Relaxed surfaces of TbZrB4 (P6/mmm)

Miller indices refer to the conventional cell with roughly a = 3.2 Å, c = 7.5 Å. A slab's termination, or an adsorbate's site, needn't be the most stable one. Unless it was free, the lattice is the bulk crystal's, which may come from another functional.

A (0001) slab (16 B, 4 Tb and 4 Zr atoms), relaxed in r2SCAN:
24
Lattice="3.2194 0 0 0 5.5762 0 0 0 30.3496" pbc="T T F"
Tb 0 0 7.867
B 1.61 0.958 9.677
B 0 1.866 9.698
B 0 3.71 9.698
B 1.61 4.618 9.677
Zr 0 0 11.418
Zr 1.61 2.788 11.431
B 1.61 0.934 13.181
B 0 1.861 13.181
B 0 3.716 13.181
B 1.61 4.642 13.181
Tb 0 0 15.158
Tb 1.61 2.788 15.192
B 1.61 0.927 17.168
B 0 1.854 17.168
B 0 3.722 17.168
B 1.61 4.649 17.168
Zr 0 0 18.919
Zr 1.61 2.788 18.931
B 1.61 0.922 20.652
B 0 1.83 20.673
B 0 3.746 20.673
B 1.61 4.654 20.652
Tb 1.61 2.788 22.483

A (0001) slab (8 B, 2 Tb and 2 Zr atoms), relaxed in r2SCAN with the first 6 atoms held:
12
Lattice="3.2194 0 0 -1.6097 2.7881 0 0 0 28.3562" pbc="T T F"
B 1.61 0.929 11.188
B 0 1.859 11.188
Tb 0 0 13.181
B 1.61 0.929 15.175
B 0 1.859 15.175
Zr 0 0 16.924
B 1.61 0.929 7.789
B 0 1.859 7.789
Zr 0 0 9.387
B 1.61 0.929 18.682
B 0 1.859 18.682
Tb 0 0 20.572

A (10-12) slab (20 B, 5 Tb and 5 Zr atoms), relaxed in r2SCAN:
30
Lattice="3.2194 0 0 0 9.3336 0 0 0 25.2146" pbc="T T F"
B 1.61 3.887 7.945
Tb 0 6.069 7.969
B 0 8.834 8.062
Zr 1.61 1.324 8.157
B 0 3.344 8.41
B 1.61 8.231 8.626
B 0 2.161 9.942
B 1.61 7.024 10.035
Tb 1.61 4.367 10.399
Zr 0 8.982 10.438
B 1.61 1.619 10.662
B 0 6.474 10.771
B 1.61 0.521 12.188
B 0 5.367 12.283
Tb 0 2.671 12.607
Zr 1.61 7.338 12.607
B 0 9.309 12.932
B 1.61 4.821 13.027
B 0 8.202 14.443
B 1.61 3.723 14.552
Tb 1.61 0.974 14.816
Zr 0 5.693 14.777
B 1.61 7.651 15.18
B 0 3.181 15.273
B 1.61 6.445 16.589
B 0 1.997 16.805
Zr 1.61 4.018 17.057
B 0 5.841 17.152
Tb 0 8.606 17.245
B 1.61 1.454 17.27

A (10-13) slab (48 B, 12 Tb and 12 Zr atoms), relaxed in r2SCAN:
72
Lattice="6.4388 0 0 1.6097 11.2242 0 0 0 26.5353" pbc="T T F"
Tb 6.441 0.427 7.696
B 3.218 2.777 8.217
B 6.438 2.808 8.234
Zr 1.611 4.528 8.647
Zr 4.827 4.525 8.649
B 1.629 2.105 8.698
B 4.81 2.104 8.698
B 1.61 7.039 8.935
B 4.827 7.031 8.934
B 3.222 6.435 9.286
B 6.436 6.425 9.275
Tb 3.214 9.157 9.436
Tb 6.443 9.158 9.44
B 1.624 0.645 9.78
B 4.816 0.647 9.781
B 1.61 11.172 10.347
B 4.828 11.159 10.382
Zr 3.219 2.471 10.586
Zr 6.44 2.467 10.582
B 3.218 5.001 10.556
B 6.44 5.012 10.568
B 1.609 4.344 11.171
B 4.829 4.348 11.171
Tb 1.61 7.084 11.427
Tb 4.829 7.087 11.434
B 1.611 9.768 11.582
B 4.827 9.783 11.602
B 3.219 9.083 12.211
B 6.439 9.083 12.208
Zr 1.613 0.388 12.352
Zr 4.826 0.388 12.35
B 1.609 2.958 12.447
B 4.83 2.962 12.447
B 3.218 2.27 13.059
B 6.44 2.276 13.068
Tb 3.222 4.997 13.273
Tb 6.436 4.986 13.263
B 3.218 7.706 13.467
B 6.441 7.713 13.476
B 1.61 7.024 14.088
B 4.828 7.02 14.088
Zr 1.607 9.594 14.183
Zr 4.832 9.595 14.185
B 3.22 0.9 14.327
B 6.439 0.899 14.324
B 4.831 0.2 14.934
B 1.608 0.215 14.953
Tb 1.609 2.898 15.109
Tb 4.829 2.895 15.101
B 1.61 5.638 15.364
B 4.829 5.635 15.364
Zr 6.44 7.512 15.949
B 3.219 4.97 15.968
B 6.44 4.981 15.979
Zr 3.218 7.516 15.953
B 3.219 10.035 16.188
B 6.439 10.048 16.153
B 1.596 9.338 16.755
B 4.842 9.336 16.754
Tb 3.215 0.825 17.095
Tb 6.444 0.825 17.099
B 6.436 3.547 17.249
B 3.223 3.558 17.26
B 1.609 2.943 17.601
B 4.831 2.952 17.601
B 1.59 7.877 17.837
B 4.848 7.878 17.837
Zr 1.609 5.454 17.888
Zr 4.832 5.457 17.886
B 3.221 7.174 18.301
B 6.44 7.206 18.318
Tb 3.217 9.556 18.839

A (11-24) slab (36 B, 9 Tb and 9 Zr atoms), relaxed in r2SCAN:
54
Lattice="5.5762 0 0 0 9.8732 0 0 0 25.3018" pbc="T T F"
Tb 0 5.886 7.697
Zr 0 0.741 7.842
B 0.799 3.04 7.94
B 4.777 3.04 7.94
B 0.843 8.313 8.09
B 4.733 8.313 8.09
B 1.881 2.038 8.879
B 3.695 2.038 8.879
Tb 2.788 4.629 8.896
Zr 2.788 9.529 8.978
B 1.846 7.208 9.061
B 3.73 7.208 9.061
B 0.916 1.012 10.153
B 4.66 1.012 10.153
Tb 0 3.618 10.264
B 0.929 6.13 10.254
B 4.647 6.13 10.254
Zr 0 8.507 10.326
Tb 2.788 2.532 11.401
Zr 2.788 7.439 11.436
B 1.873 9.834 11.35
B 3.703 9.834 11.35
B 1.868 5.073 11.466
B 3.708 5.073 11.466
B 0.943 8.788 12.6
B 4.633 8.788 12.6
Tb 0 1.475 12.651
B 0.943 4.035 12.702
B 4.633 4.035 12.702
Zr 0 6.412 12.651
B 1.868 7.75 13.835
B 3.708 7.75 13.835
Tb 2.788 0.418 13.901
Zr 2.788 5.384 13.866
B 1.873 2.989 13.952
B 3.703 2.989 13.952
Zr 0 4.317 14.976
B 0.929 6.693 15.047
B 4.647 6.693 15.047
Tb 0 9.205 15.038
B 0.916 1.938 15.149
B 4.66 1.938 15.149
B 1.846 5.615 16.241
B 3.73 5.615 16.241
Zr 2.788 3.294 16.324
B 1.881 0.912 16.423
B 3.695 0.912 16.423
Tb 2.788 8.194 16.406
B 0.843 4.511 17.212
B 4.733 4.511 17.212
B 0.799 9.783 17.362
B 4.777 9.783 17.362
Zr 0 2.209 17.46
Tb 0 6.938 17.605
